Relaxed structures: Fm-3m ThN(100) on Fm-3m Ag(100)

5 cells of ThN(100) on 8 of Ag(100), with [031] along [001]; the film is strained by +0.1% and +0.1% in the plane and +0.2% along its normal. The learned potential PET-MAD placed the film on the substrate, for up to three pairs of terminations. DFT then relaxed up to 6 Å on each side of the interface, with the rest of the substrate held and the rest of the film rigid, and the same atoms of each slab alone.

The interface (48 Ag, 25 N and 25 Th atoms), relaxed in r2SCAN+rVV10:
98
Lattice="5.7737 5.7737 0 -5.7737 5.7737 0 0 0 38.4" pbc="T T F"
Ag -1.446 1.445 7.654
Ag 1.441 1.445 7.654
Ag -4.333 4.332 7.654
Ag -1.446 4.332 7.654
Ag 1.441 4.332 7.654
Ag 4.328 4.332 7.654
Ag -1.446 7.219 7.654
Ag 1.441 7.219 7.654
Ag -0.002 2.887 9.662
Ag 2.885 2.887 9.662
Ag -2.889 5.774 9.662
Ag -0.002 5.774 9.662
Ag 2.885 5.774 9.662
Ag 5.772 5.774 9.662
Ag -0.002 8.661 9.662
Ag 2.885 8.661 9.662
Ag -1.443 1.445 11.707
Ag 1.444 1.445 11.707
Ag -4.33 4.332 11.707
Ag -1.443 4.332 11.707
Ag 1.444 4.332 11.707
Ag 4.331 4.332 11.707
Ag -1.443 7.219 11.707
Ag 1.444 7.219 11.707
Ag 0.014 0.017 13.724
Ag -2.879 2.903 13.727
Ag -0.013 2.896 13.727
Ag -2.873 5.767 13.727
Ag -0.007 5.762 13.727
Ag 2.873 5.79 13.723
Ag -2.899 8.647 13.723
Ag 0.017 8.65 13.724
Ag 4.332 4.334 15.641
Ag -1.454 1.494 15.736
Ag -4.281 4.343 15.739
Ag 1.396 4.321 15.73
Ag -4.329 7.217 15.737
Ag -1.432 7.171 15.733
Ag 1.445 7.222 15.737
Ag -1.444 4.33 15.841
Ag 2.894 2.926 17.651
Ag 2.921 5.769 17.654
Ag -0.037 8.671 17.658
Ag -0.007 11.515 17.661
Ag -0.026 2.81 17.869
Ag 0.079 5.745 17.864
Ag -2.851 5.855 17.875
Ag 2.808 8.693 17.881
Th 2.045 3.171 20.581
Th -1.412 4.312 20.56
Th -4.869 5.445 20.58
Th 3.228 6.626 20.58
Th -0.272 7.766 20.581
N -0.232 1.993 20.897
N 0.907 5.488 20.898
N -2.59 6.626 20.896
N 2.048 8.904 20.894
N -1.411 10.082 20.938
N 2.049 3.154 23.064
N -1.411 4.309 23.06
N -4.871 5.464 23.064
N 3.208 6.623 23.064
N -0.256 7.769 23.064
Th -0.257 2.005 23.272
Th 0.894 5.464 23.272
Th -2.565 6.614 23.272
Th 2.059 8.93 23.271
Th -1.41 10.083 23.28
N -0.255 2 25.835
Th 2.054 3.155 25.835
Th -1.41 4.309 25.835
Th -4.874 5.464 25.835
N 0.9 5.464 25.835
N -2.565 6.619 25.835
Th 3.209 6.619 25.835
Th -0.255 7.774 25.835
N 2.055 8.928 25.835
N -1.41 10.083 25.835
Th -0.252 1.999 28.337
Th 0.903 5.464 28.337
Th -2.561 6.618 28.337
Th 2.058 8.928 28.337
Th -1.407 10.083 28.337
N 2.057 3.155 28.479
N -1.407 4.31 28.479
N -4.871 5.465 28.479
N 3.212 6.62 28.479
N -0.252 7.774 28.479
N -0.25 2.003 30.788
N 0.905 5.467 30.788
N -2.559 6.622 30.788
N 2.06 8.931 30.788
N -1.404 10.086 30.788
Th 2.058 3.155 30.856
Th -1.406 4.309 30.856
Th -4.87 5.464 30.856
Th 3.213 6.619 30.856
Th -0.251 7.774 30.856

The strained slab of Fm-3m ThN(100) alone (25 N and 25 Th atoms), relaxed in r2SCAN+rVV10:
50
Lattice="5.7737 5.7737 0 -5.7737 5.7737 0 0 0 24" pbc="T T F"
N -0.257 1.999 6.862
Th 2.053 3.154 6.925
Th -1.411 4.309 6.925
Th -4.875 5.463 6.925
N 0.898 5.463 6.862
N -2.566 6.618 6.862
Th 3.208 6.618 6.925
Th -0.256 7.773 6.925
N 2.053 8.928 6.861
N -1.411 10.082 6.861
N 2.053 3.154 9.386
N -1.411 4.309 9.385
N -4.875 5.463 9.386
N 3.208 6.618 9.386
N -0.257 7.773 9.386
Th -0.256 1.999 9.45
Th 0.898 5.463 9.45
Th -2.566 6.618 9.45
Th 2.053 8.928 9.45
Th -1.411 10.082 9.45
N -0.256 1.999 12
Th 2.053 3.154 12
Th -1.411 4.308 12
Th -4.875 5.463 12
N 0.899 5.463 12
N -2.566 6.618 12
Th 3.208 6.618 12
Th -0.256 7.773 12
N 2.053 8.927 12
N -1.411 10.082 12
Th -0.253 1.998 14.502
Th 0.902 5.463 14.502
Th -2.563 6.617 14.502
Th 2.056 8.927 14.502
Th -1.408 10.082 14.502
N 2.056 3.154 14.644
N -1.408 4.309 14.644
N -4.872 5.464 14.644
N 3.211 6.619 14.644
N -0.253 7.773 14.644
N -0.251 2.002 16.953
Th 2.057 3.154 17.02
Th -1.407 4.308 17.02
Th -4.871 5.463 17.02
N 0.904 5.466 16.953
N -2.56 6.621 16.953
Th 3.212 6.618 17.02
Th -0.252 7.773 17.02
N 2.059 8.93 16.953
N -1.405 10.085 16.953
